Relaxed surfaces of Cs3MoWN5 (R3c)

Miller indices refer to the conventional cell with roughly a = 13.1 Å, c = 28.4 Å. A slab's termination, or an adsorbate's site, needn't be the most stable one. Unless it was free, the lattice is the bulk crystal's, which may come from another functional.

A (01-12) slab (36 Cs, 12 Mo, 60 N and 12 W atoms), relaxed in r2SCAN with the first 58 atoms held:
120
Lattice="12.1313 0 0 0 13.1503 0 0 0 33.4064" pbc="T T F"
Cs 5.982 0.713 12.637
Cs 12.047 5.862 12.637
Cs 4.338 7.28 12.681
Cs 10.404 12.445 12.681
W 9.148 3.039 13.068
W 3.083 3.537 13.068
N 8.722 9.633 13.298
N 2.656 10.093 13.298
N 11.809 9.312 13.39
N 5.743 10.413 13.39
N 8.735 1.537 13.914
N 2.669 5.038 13.914
N 3.527 2.254 14.384
N 9.593 4.321 14.384
W 10.198 9.144 14.375
W 4.132 10.582 14.375
Cs 0.132 2.42 14.998
Cs 6.198 4.155 14.998
N 10.083 7.38 15.051
N 4.017 12.345 15.051
Cs 1.452 7.711 15.554
Cs 7.518 12.015 15.554
Mo 3.95 0.968 15.71
Mo 10.016 5.608 15.71
N 4.156 9.483 15.766
N 10.221 10.242 15.766
Cs 6.962 8.29 15.951
Cs 0.896 11.435 15.951
N 5.528 1.357 16.334
N 11.594 5.218 16.334
N 2.655 1.091 17.101
Cs 8.736 2.26 17.072
Cs 2.671 4.315 17.072
N 8.72 5.484 17.101
N 11.887 1.371 17.843
N 5.822 5.204 17.843
Cs 10.467 8.3 18.227
Cs 4.401 11.426 18.227
N 1.159 9.497 18.448
N 7.224 10.229 18.448
W 1.36 0.968 18.48
W 7.426 5.607 18.48
Cs 3.901 7.699 18.606
Cs 9.967 12.026 18.606
N 7.341 7.379 19.136
N 1.275 12.347 19.136
Cs 5.174 2.437 19.19
Cs 11.24 4.138 19.19
N 1.774 2.244 19.814
N 7.84 4.331 19.814
Mo 7.241 9.147 19.812
Mo 1.175 10.579 19.812
N 8.695 1.565 20.281
N 2.629 5.01 20.281
N 5.622 9.322 20.798
N 11.687 10.404 20.798
N 8.712 9.624 20.902
N 2.647 10.101 20.902
Cs 1.779 9.083 8.201
Cs 7.844 10.643 8.201
N 7.842 7.67 8.498
N 1.777 12.056 8.498
N 4.869 8.111 8.837
N 10.935 11.615 8.837
Cs 3.169 1.653 9.155
Cs 9.235 4.922 9.155
N 6.133 2.801 9.631
N 0.067 3.775 9.631
W 6.414 7.525 9.589
W 0.349 12.201 9.589
Cs 8.895 1.029 9.717
Cs 2.829 5.546 9.717
N 0.175 0.858 10.214
N 6.241 5.718 10.214
Cs 10.235 8.975 10.39
Cs 4.169 10.75 10.39
Mo 0.099 2.606 10.913
Mo 6.165 3.969 10.913
N 6.772 8.743 11.044
N 0.706 10.983 11.044
N 1.55 8.186 11.301
N 7.616 11.54 11.301
N 10.617 2.738 11.939
N 4.551 3.837 11.939
N 1.592 3.035 12.018
N 7.658 3.54 12.018
Mo 1.164 9.63 12.224
Mo 7.229 10.096 12.224
Mo 8.291 3.03 21.117
Mo 2.225 3.545 21.117
Cs 0.981 7.255 21.449
Cs 7.047 12.47 21.449
Cs 11.477 0.721 21.514
Cs 5.411 5.855 21.514
W 4.138 9.594 21.935
W 10.204 10.131 21.935
N 3.739 3.044 22.134
N 9.804 3.531 22.134
N 6.835 2.673 22.318
N 0.769 3.902 22.318
N 3.703 8.062 22.684
N 9.769 11.664 22.684
W 5.187 2.56 23.245
W 11.253 4.015 23.245
N 10.568 8.883 23.354
N 4.503 10.842 23.354
N 4.878 0.813 23.981
N 10.944 5.762 23.981
Cs 7.29 9.182 23.956
Cs 1.224 10.544 23.956
Cs 8.856 0.785 24.517
Cs 2.79 5.79 24.517
Mo 11.136 7.532 24.515
Mo 5.07 12.193 24.515
N 11.264 2.855 24.567
N 5.198 3.721 24.567
Cs 1.951 1.977 24.777
Cs 8.017 4.598 24.777
N 0.617 7.849 24.952
N 6.683 11.876 24.952

A (11-20) slab (36 Cs, 12 Mo, 60 N and 12 W atoms), relaxed in r2SCAN:
120
Lattice="12.1313 0 0 -2.1236 17.7649 0 0 0 28.1198" pbc="T T F"
Cs 0.786 9.234 8.282
Cs 8.141 17.431 8.268
Mo 3.215 11.952 8.443
W 5.744 14.7 8.447
N 4.467 13.34 8.563
N 3.936 2.715 8.651
Cs 0.762 2.859 8.691
Cs 10.298 6.031 8.707
N 7.126 6.211 8.664
N 1.636 12.469 8.856
N 7.327 14.155 8.94
Cs 7.216 3.262 9.079
Cs 3.863 5.648 9.084
N 10.322 10.094 9.173
N -1.352 16.582 9.173
Cs 10.502 13.304 9.429
N 3.652 10.54 9.52
N 5.309 16.135 9.493
Cs 7.114 11.1 9.694
Cs 1.846 15.533 9.724
W 4.025 1.872 10.236
Mo 7.043 7.01 10.238
N 10.111 3.204 10.273
N 0.977 5.716 10.308
N 5.557 0.71 10.435
N 5.505 8.192 10.458
N 2.4 0.912 10.56
N 8.674 7.996 10.575
W 10.093 9.207 10.687
Mo -1.141 17.446 10.662
N 11.527 0.697 10.919
N -0.46 8.188 10.944
W 4.04 9.235 10.903
Mo 4.905 17.435 10.886
N 8.492 0.828 11.153
N 2.573 8.091 11.182
W 10.09 1.821 11.389
N 4.129 3.206 11.447
N 6.946 5.686 11.428
Mo 0.984 7.07 11.41
Cs 0.887 11.262 11.727
Cs 8.053 15.4 11.724
Cs 4.476 13.306 11.778
N -0.814 16.164 12.027
N 9.773 10.49 12.052
N 4.556 16.54 12.338
Cs 1.2 3.297 12.401
Cs 9.87 5.589 12.396
N 4.401 10.153 12.379
N 7.699 12.5 12.627
N 1.28 14.139 12.598
Cs 6.816 2.973 12.958
Cs 4.247 5.909 12.964
N -1.586 13.33 12.981
Mo 9.259 11.927 13.144
W -0.308 14.727 13.126
N 10.152 2.502 13.151
N 0.933 6.39 13.176
Cs 7.138 8.905 13.35
Cs 1.797 17.761 13.373
Cs 2.859 8.879 14.747
Cs 8.2 0.022 14.77
N -0.128 15.272 14.944
Mo 10.321 3.044 14.976
W 0.754 5.845 14.993
N 9.09 11.384 14.969
N -0.524 4.448 15.139
Cs 5.754 11.856 15.162
Cs 3.185 14.791 15.156
N 8.761 3.618 15.492
N 2.341 5.257 15.522
N 5.463 1.27 15.741
Cs 0.139 12.179 15.719
Cs 8.808 14.471 15.724
N 5.618 7.658 15.782
N 10.835 1.607 16.068
N 0.248 7.281 16.093
Cs 5.538 4.424 16.342
Cs 1.949 2.38 16.392
Cs 9.115 6.517 16.396
W 9.028 10.704 16.731
N 3.067 12.088 16.673
N 5.884 14.568 16.692
Mo -0.077 15.953 16.71
N 1.511 16.973 16.938
N 7.43 9.71 16.967
W 5.102 0.353 17.217
Mo 5.967 8.552 17.234
N 10.466 9.579 17.2
N -1.522 17.07 17.176
W 11.155 0.325 17.433
Mo -0.079 8.563 17.458
N 7.612 16.878 17.545
N 1.338 9.795 17.559
N 4.496 9.592 17.684
N 4.443 17.075 17.662
N 9.049 12.086 17.847
N -0.085 14.598 17.811
W 2.963 10.755 17.883
Mo 5.981 15.892 17.881
Cs 8.176 2.217 18.425
Cs 2.908 6.651 18.396
N 4.714 1.657 18.6
N 6.37 7.253 18.627
Cs 11.564 4.422 18.691
N 11.384 1.212 18.947
N -0.29 7.7 18.947
Cs 6.154 12.145 19.041
Cs 2.801 14.531 19.036
N 8.389 5.273 19.18
N 2.697 3.586 19.264
Cs -0.3 11.741 19.429
Cs 9.236 14.914 19.413
N 2.874 11.597 19.469
N 6.064 15.093 19.455
N 5.529 4.458 19.557
Mo 4.276 3.07 19.677
W 6.806 5.818 19.673
Cs 1.848 0.352 19.838
Cs 9.203 8.548 19.852

A (01-12) slab (36 Cs, 12 Mo, 60 N and 12 W atoms), relaxed in r2SCAN with the first 64 atoms held:
120
Lattice="12.1313 0 0 0 13.1503 0 0 0 34.1731" pbc="T T F"
Cs 10.986 7.288 12.637
Cs 4.92 12.437 12.637
Cs 9.342 0.705 12.681
Cs 3.276 5.87 12.681
W 2.021 9.614 13.068
W 8.087 10.112 13.068
N 1.594 3.057 13.298
N 7.66 3.518 13.298
N 4.681 2.737 13.39
N 10.747 3.838 13.39
N 1.607 8.112 13.914
N 7.673 11.613 13.914
W 3.07 2.569 14.375
W 9.136 4.007 14.375
N 8.531 8.829 14.384
N 2.466 10.897 14.384
Cs 5.136 8.996 14.998
Cs 11.201 10.73 14.998
N 2.956 0.805 15.051
N 9.021 5.77 15.051
Cs 6.456 1.135 15.554
Cs 0.39 5.44 15.554
Mo 8.954 7.543 15.71
Mo 2.888 12.183 15.71
N 9.159 2.908 15.766
N 3.094 3.667 15.766
Cs 11.966 1.715 15.951
Cs 5.9 4.86 15.951
N 10.532 7.932 16.334
N 4.466 11.794 16.334
N 7.659 7.667 17.101
Cs 1.609 8.835 17.072
Cs 7.674 10.891 17.072
N 1.593 12.059 17.101
N 4.76 7.946 17.843
N 10.825 11.779 17.843
Cs 3.34 1.724 18.227
Cs 9.405 4.851 18.227
N 6.163 2.922 18.448
N 0.097 3.654 18.448
W 6.364 7.543 18.48
W 0.298 12.182 18.48
Cs 8.905 1.124 18.606
Cs 2.84 5.451 18.606
N 0.213 0.804 19.136
N 6.279 5.771 19.136
Cs 10.178 9.013 19.19
Cs 4.112 10.713 19.19
Mo 0.113 2.572 19.812
Mo 6.179 4.004 19.812
N 6.778 8.819 19.814
N 0.712 10.906 19.814
N 1.568 8.14 20.281
N 7.633 11.586 20.281
N 10.625 2.747 20.798
N 4.56 3.828 20.798
N 1.585 3.049 20.902
N 7.651 3.526 20.902
Mo 1.162 9.611 21.119
Mo 7.228 10.114 21.119
Cs 5.982 0.713 21.52
Cs 12.047 5.862 21.52
Cs 4.338 7.28 21.564
Cs 10.404 12.445 21.564
Cs 6.725 2.525 8.328
N 7.02 5.556 8.593
N 4.06 5.096 8.692
Cs 8.191 8.314 9.049
N 9.549 1.388 9.279
Cs 1.906 7.161 9.373
Cs 2.274 11.193 9.52
W 11.209 0.982 9.625
W 5.52 5.644 9.592
N 5.107 10.283 9.598
N 11.169 9.413 9.67
Cs 7.682 12.09 9.807
N 11.327 12.354 10.124
Cs 3.002 2.782 10.161
N 5.235 7.41 10.282
Cs 9.22 4.296 10.393
N 11.864 2.213 10.854
Mo 5.115 9.159 10.924
Mo 11.172 10.58 10.936
N 5.738 4.339 10.997
N 6.548 1.553 11.352
N 0.547 4.979 11.434
N 3.454 9.361 11.87
N 9.56 10.484 11.924
N 6.592 9.636 12.027
N 0.507 10.179 12.067
Mo 6.168 3.023 12.227
Mo 0.106 3.517 12.248
W 9.144 3.062 21.94
W 3.08 3.551 21.958
N 8.74 9.554 22.139
N 2.651 10.091 22.167
N 11.809 9.218 22.259
N 5.785 10.377 22.311
N 8.699 1.571 22.767
N 2.683 5.052 22.841
N 3.517 2.253 23.202
N 9.518 4.354 23.334
W 10.209 9.142 23.255
W 4.134 10.571 23.258
Cs 0.06 2.254 23.783
N 4.013 12.31 23.921
Cs 6.232 3.78 24.008
N 10.038 7.379 24.07
Cs 1.622 7.664 24.372
Mo 10.186 5.598 24.549
N 10.235 10.337 24.542
Mo 3.739 0.935 24.623
N 4.147 9.413 24.596
Cs 6.947 8.546 24.679
Cs 7.399 12.553 24.782
N 11.811 5.206 24.907
Cs 1.061 11.416 25.169
N 5.178 1.486 25.508
N 2.258 1.038 25.61
Cs 2.583 4.069 25.819

A (10-11) slab (18 Cs, 6 Mo, 30 N and 6 W atoms), relaxed in r2SCAN with the first 23 atoms held:
60
Lattice="12.1313 0 0 -5.0039 11.0513 0 0 0 25.9535" pbc="T T F"
N 0.213 5.005 10.89
N 4.466 1.467 10.959
Cs 6.198 10.812 11.02
N 1.593 2.241 11.202
N 10.825 2.671 11.869
W 0.298 3.423 11.924
Cs 7.674 1.523 12.125
N 3.527 9.187 12.182
Cs 5.982 6.867 12.381
Cs 0.132 9.78 12.414
N -3.396 8.383 12.479
Cs 4.112 3.12 13.527
N 7.633 4.515 13.475
Cs -1.727 6.058 13.547
N 0.712 3.736 13.743
Cs 1.609 0.3 13.777
Mo 3.95 9.488 14.005
N 5.528 10.221 14.063
N 2.655 10.679 14.733
N 4.76 0.391 14.949
Cs 10.178 2.108 14.894
N 4.017 7.903 15.037
Mo 7.228 4.314 15.156
Cs 0.33 3.13 8.157
Cs -0.138 9.659 8.223
N 0.089 6.12 8.255
N 3.033 1.768 8.543
Cs 5.918 2.311 8.564
Mo 6.181 7.357 8.797
N 6.136 5.635 8.898
N 4.62 8.084 9.446
N 2.641 10.434 9.648
Cs 3.292 5.014 9.692
N 7.616 7.955 9.75
Mo 0.115 6.601 9.907
Mo 2.886 1.194 10.221
N 1.609 7.755 10.2
Cs 8.968 4.821 10.284
N -1.502 7.488 10.385
W 3.091 8.889 10.365
N -2.561 10.334 10.371
W -2.981 8.576 10.76
N 6.794 2.557 15.544
N 5.747 5.41 15.512
Mo 1.157 4.018 15.567
W 6.368 0.665 15.691
N 2.64 5.152 15.744
Cs 7.439 8.057 15.674
W 4.141 6.297 16.005
N 8.755 4.931 16.196
N 1.592 2.498 16.259
Cs 0.952 7.878 16.255
N -0.393 4.821 16.493
N -1.9 7.294 16.97
W -1.946 5.547 17.147
N 6.214 0.086 17.394
Cs -1.663 10.534 17.386
Cs 4.403 3.254 17.743
N 4.195 6.78 17.687
Cs 3.904 9.733 17.824

A (11-23) slab (36 Cs, 12 Mo, 60 N and 12 W atoms), relaxed in r2SCAN with the first 54 atoms held:
120
Lattice="12.1313 0 0 -5.0039 21.6331 0 0 0 29.623" pbc="T T F"
Cs 4.92 2.991 12.399
W 0.298 17.148 12.431
Cs 0.39 9.798 12.531
Cs 1.609 13.518 12.522
N 9.564 0.84 12.576
W 3.07 6.697 12.636
N 0.523 0.607 12.794
N 6.589 0.172 12.99
N 7.659 12.464 13.028
N -1.506 21.487 13.02
Cs 5.9 9.433 13.132
N 3.094 8.269 13.453
N 4.76 13.024 13.589
W 8.087 1.047 13.746
Cs 4.112 16.1 13.682
N 9.159 7.577 13.765
N 7.673 2.764 13.901
W 2.021 0.593 13.95
N 2.956 5.366 13.976
N 0.712 16.532 14.172
Cs 6.456 5.874 14.299
W 6.364 12.918 14.336
N 7.633 17.343 14.318
Cs -0.165 6.565 14.423
Cs -1.953 14.549 14.38
Cs 5.982 19.929 14.513
N 2.466 2.303 14.624
N 6.778 14.629 15.029
Cs -1.727 18.654 15.135
Cs 9.405 10.359 15.211
Cs 11.201 2.403 15.252
Mo 2.888 4.02 15.305
Cs 2.84 11.062 15.31
N -3.396 21.204 15.339
N 8.531 0.418 15.473
N 6.279 11.572 15.662
N 1.568 14.201 15.733
Mo 7.228 16.346 15.687
N 0.097 9.358 15.904
Mo 1.162 15.887 15.893
Cs 5.136 0.822 15.964
N 4.466 3.922 16.034
N 6.163 8.691 16.204
Cs 3.34 7.508 16.495
N 1.593 4.478 16.624
N 5.743 17.092 16.616
N 2.656 16.762 16.664
N -3.409 16.343 16.853
Mo 6.179 10.237 17.004
Cs 7.674 3.401 17.078
Cs 8.905 7.117 17.087
N -0.323 16.088 17.068
Mo 3.95 21.423 17.21
Cs 4.338 13.944 17.256
Cs 8.903 6.036 8.206
N 9.678 3.258 8.403
W 11.324 3.151 8.93
N 5.933 6.633 8.855
Cs -2.018 9.765 8.945
N 0.333 7.681 8.986
Cs 3.306 7.953 9.002
N -0.33 4.818 9.554
Cs 7.589 1.584 9.809
Cs -0.912 14.506 9.954
Cs 2.441 1.05 10.128
N 11.421 1.78 10.169
N 8.992 12.5 10.249
Mo 0.079 6.591 10.3
N 6.705 4.464 10.534
Mo 6.208 6.178 10.541
N 0.076 21.398 10.513
Cs 3.101 19.338 10.9
N 6.128 20.546 10.974
N 7.704 7.197 11.229
N -1.387 7.237 11.273
N 1.524 16.406 11.331
N 1.586 6.684 11.437
Mo 11.162 0.511 11.621
N 4.665 6.51 11.676
Cs -3.216 19.024 11.717
N 9.205 9.871 11.831
Cs 7.63 15.257 11.766
Cs 9.4 4.259 11.918
Mo 9.128 11.818 11.874
W 9.175 7.996 12.035
N -1.355 16.505 12.01
Mo 0.124 20.918 12.185
N 0.286 19.067 12.322
N -1.391 12.378 12.437
N 3.939 19.491 17.344
W 4.124 17.641 17.457
N 10.6 0.398 17.622
N 10.863 4.373 17.593
Mo 0.063 8.955 17.584
Cs 1.51 1.423 17.705
W 0.272 5.2 17.749
N 0.028 7.04 17.675
Cs -0.113 12.696 17.678
N 4.489 10.494 17.945
Cs 7.449 19.454 17.935
W -1.907 16.47 18.012
N 7.636 10.242 18.157
N 7.79 0.555 18.33
N -1.482 9.747 18.296
N 1.598 9.72 18.438
N -1.86 18.125 18.601
Cs 1.134 19.264 18.734
W 3.055 10.686 19.061
N 2.574 12.36 19.111
N 4.184 17.118 19.154
W 9.148 10.438 19.259
N -2.084 15.286 19.536
Cs 6.805 15.836 19.499
Cs 9.922 2.057 19.824
Cs 1.687 15.378 19.778
N -2.643 12.234 19.922
Mo -1.991 13.792 20.637
N 8.96 9.491 20.692
N -0.379 13.504 21.085
Cs -0.182 10.406 21.365
